Relaxed structures: Fm-3m Al(111) on Fm-3m K2S(110)

17 cells of Al(111) on 3 of K2S(110), with [2-31] along [001]; the film is strained by +1.1% and −2.3% in the plane and +0.7% along its normal. The learned potential PET-MAD placed the film on the substrate, for up to three pairs of terminations. DFT then relaxed up to 6 Å on each side of the interface, with the rest of the substrate held and the rest of the film rigid, and the same atoms of each slab alone.

The interface (Al102K42S21), relaxed in r2SCAN+rVV10:
165
Lattice="0 7.3655 0 -15.6245 0 0 0 0 44.8" pbc="T T F"
K -13.023 1.71 7.261
K -7.815 1.71 7.261
K -2.607 1.71 7.261
K -13.023 5.657 7.259
K -7.815 5.657 7.259
K -2.607 5.657 7.259
S -10.42 7.364 7.428
S -5.212 7.364 7.428
S -0.004 7.364 7.428
S -13.026 3.683 9.775
S -7.818 3.683 9.775
S -2.61 3.683 9.775
K -10.42 1.86 9.888
K -5.211 1.86 9.888
K -0.003 1.86 9.888
K -10.419 5.505 9.892
K -5.211 5.505 9.892
K -0.003 5.505 9.892
S -10.416 0 12.44
S -5.208 0 12.44
S 0 0 12.44
K -13.02 1.841 12.44
K -7.812 1.841 12.44
K -2.604 1.841 12.44
K -13.02 5.524 12.44
K -7.812 5.524 12.44
K -2.604 5.524 12.44
K -10.416 1.841 15.044
K -5.208 1.841 15.044
K 0 1.841 15.044
S -13.02 3.683 15.044
S -7.812 3.683 15.044
S -2.604 3.683 15.044
K -10.416 5.524 15.044
K -5.208 5.524 15.044
K 0 5.524 15.044
S -10.416 0 17.648
S -5.208 0 17.648
S 0 0 17.648
K -13.02 1.841 17.648
K -7.812 1.841 17.648
K -2.604 1.841 17.648
K -13.02 5.524 17.648
K -7.812 5.524 17.648
K -2.604 5.524 17.648
K -5.215 1.769 20.244
K -15.599 1.881 20.241
K -10.407 1.983 20.188
S -2.602 3.6 20.243
S -7.802 3.685 20.2
S -12.999 3.763 20.243
K -5.197 5.384 20.189
K -0.001 5.484 20.238
K -10.386 5.605 20.251
S -15.603 7.362 22.743
S -10.314 0.314 22.764
S -5.273 7.056 22.76
K -2.722 1.652 22.913
K -7.582 1.895 22.86
K -13.065 1.963 22.894
K -2.517 5.385 22.893
K -8.004 5.481 22.868
K -12.86 5.683 22.912
Al -15.597 0 25.101
Al -10.181 0.737 25.098
Al -5.398 6.643 25.094
Al -9.166 3.366 25.916
Al -6.405 4.007 25.916
Al -12.863 0.386 26.036
Al -4.583 1.758 26.039
Al -14.692 2.545 26.011
Al -11.903 3.003 25.988
Al -3.655 4.372 25.999
Al -0.865 4.842 26.016
Al -10.95 5.618 26.04
Al -2.713 6.988 26.044
Al -7.334 1.274 26.078
Al -1.782 2.209 26.069
Al -13.767 5.171 26.073
Al -8.214 6.097 26.09
Al -8.551 0.294 28.303
Al -5.776 0.714 28.3
Al -3.032 1.172 28.297
Al -0.26 1.573 28.296
Al -13.135 2.012 28.272
Al -10.37 2.433 28.255
Al -7.632 2.902 28.258
Al -4.886 3.351 28.27
Al -2.119 3.783 28.3
Al -14.982 4.187 28.298
Al -12.211 4.614 28.304
Al -9.452 5.042 28.297
Al -6.684 5.504 28.272
Al -3.963 5.948 28.279
Al -1.181 6.383 28.28
Al -14.073 6.793 28.299
Al -11.281 7.228 28.275
Al -4.256 0.155 30.585
Al -1.499 0.589 30.585
Al -14.366 1.022 30.585
Al -11.609 1.455 30.585
Al -8.852 1.888 30.585
Al -6.095 2.321 30.585
Al -3.337 2.755 30.585
Al -0.58 3.188 30.585
Al -13.447 3.621 30.585
Al -10.69 4.055 30.585
Al -7.933 4.488 30.585
Al -5.175 4.921 30.585
Al -2.418 5.354 30.585
Al -15.285 5.788 30.585
Al -12.528 6.221 30.585
Al -9.771 6.654 30.585
Al -7.014 7.087 30.585
Al -15.592 0.011 32.898
Al -12.835 0.444 32.898
Al -10.077 0.877 32.898
Al -7.32 1.311 32.898
Al -4.563 1.744 32.898
Al -1.805 2.177 32.898
Al -14.673 2.61 32.898
Al -11.915 3.044 32.898
Al -9.158 3.477 32.898
Al -6.401 3.91 32.898
Al -3.644 4.343 32.898
Al -0.886 4.777 32.898
Al -13.754 5.21 32.898
Al -10.996 5.643 32.898
Al -8.239 6.076 32.898
Al -5.482 6.51 32.898
Al -2.724 6.943 32.898
Al -8.566 0.289 35.204
Al -5.809 0.722 35.204
Al -3.051 1.155 35.204
Al -0.294 1.589 35.204
Al -13.161 2.022 35.204
Al -10.404 2.455 35.204
Al -7.647 2.889 35.204
Al -4.889 3.322 35.204
Al -2.132 3.755 35.204
Al -14.999 4.188 35.204
Al -12.242 4.622 35.204
Al -9.485 5.055 35.204
Al -6.728 5.488 35.204
Al -3.97 5.921 35.204
Al -1.213 6.355 35.204
Al -14.08 6.788 35.204
Al -11.323 7.221 35.204
Al -4.294 0.134 37.531
Al -1.537 0.568 37.531
Al -14.404 1.001 37.531
Al -11.647 1.434 37.531
Al -8.89 1.867 37.531
Al -6.132 2.301 37.531
Al -3.375 2.734 37.531
Al -0.618 3.167 37.531
Al -13.485 3.6 37.531
Al -10.728 4.034 37.531
Al -7.971 4.467 37.531
Al -5.213 4.9 37.531
Al -2.456 5.333 37.531
Al -15.323 5.767 37.531
Al -12.566 6.2 37.531
Al -9.809 6.633 37.531
Al -7.052 7.066 37.531

The strained slab of Fm-3m Al(111) alone (Al102), relaxed in r2SCAN+rVV10:
102
Lattice="0 7.3655 0 -15.6245 0 0 0 0 25.6" pbc="T T F"
Al -15.595 0.002 7.047
Al -12.838 0.435 7.047
Al -10.081 0.868 7.047
Al -7.323 1.302 7.047
Al -4.566 1.735 7.047
Al -1.809 2.168 7.047
Al -14.676 2.601 7.047
Al -11.919 3.035 7.047
Al -9.161 3.468 7.047
Al -6.404 3.901 7.047
Al -3.647 4.334 7.047
Al -0.89 4.768 7.047
Al -13.757 5.201 7.047
Al -11 5.634 7.047
Al -8.242 6.067 7.047
Al -5.485 6.501 7.047
Al -2.728 6.934 7.047
Al -8.555 0.295 9.344
Al -5.798 0.729 9.344
Al -3.04 1.162 9.344
Al -0.283 1.595 9.344
Al -13.15 2.028 9.344
Al -10.393 2.462 9.344
Al -7.636 2.895 9.344
Al -4.878 3.328 9.344
Al -2.121 3.761 9.344
Al -14.988 4.195 9.344
Al -12.231 4.628 9.344
Al -9.474 5.061 9.344
Al -6.717 5.494 9.344
Al -3.959 5.928 9.344
Al -1.202 6.361 9.344
Al -14.069 6.794 9.344
Al -11.312 7.227 9.344
Al -4.28 0.148 11.644
Al -1.523 0.581 11.644
Al -14.39 1.014 11.644
Al -11.633 1.448 11.644
Al -8.876 1.881 11.644
Al -6.119 2.314 11.644
Al -3.361 2.747 11.644
Al -0.604 3.181 11.644
Al -13.471 3.614 11.644
Al -10.714 4.047 11.644
Al -7.957 4.481 11.644
Al -5.2 4.914 11.644
Al -2.442 5.347 11.644
Al -15.31 5.78 11.644
Al -12.552 6.214 11.644
Al -9.795 6.647 11.644
Al -7.038 7.08 11.644
Al -15.616 0.004 13.957
Al -12.859 0.437 13.957
Al -10.101 0.87 13.957
Al -7.344 1.303 13.957
Al -4.587 1.736 13.957
Al -1.83 2.17 13.957
Al -14.697 2.603 13.957
Al -11.94 3.036 13.957
Al -9.182 3.47 13.957
Al -6.425 3.903 13.957
Al -3.668 4.336 13.957
Al -0.91 4.769 13.957
Al -13.778 5.203 13.957
Al -11.021 5.636 13.957
Al -8.263 6.069 13.957
Al -5.506 6.502 13.957
Al -2.749 6.936 13.957
Al -8.59 0.282 16.263
Al -5.833 0.715 16.263
Al -3.075 1.148 16.263
Al -0.318 1.581 16.263
Al -13.185 2.015 16.263
Al -10.428 2.448 16.263
Al -7.671 2.881 16.263
Al -4.914 3.314 16.263
Al -2.156 3.748 16.263
Al -15.024 4.181 16.263
Al -12.266 4.614 16.263
Al -9.509 5.048 16.263
Al -6.752 5.481 16.263
Al -3.995 5.914 16.263
Al -1.237 6.347 16.263
Al -14.104 6.781 16.263
Al -11.347 7.214 16.263
Al -4.318 0.127 18.59
Al -1.561 0.56 18.59
Al -14.428 0.994 18.59
Al -11.671 1.427 18.59
Al -8.914 1.86 18.59
Al -6.157 2.293 18.59
Al -3.399 2.727 18.59
Al -0.642 3.16 18.59
Al -13.509 3.593 18.59
Al -10.752 4.026 18.59
Al -7.995 4.46 18.59
Al -5.238 4.893 18.59
Al -2.48 5.326 18.59
Al -15.347 5.759 18.59
Al -12.59 6.193 18.59
Al -9.833 6.626 18.59
Al -7.076 7.059 18.59
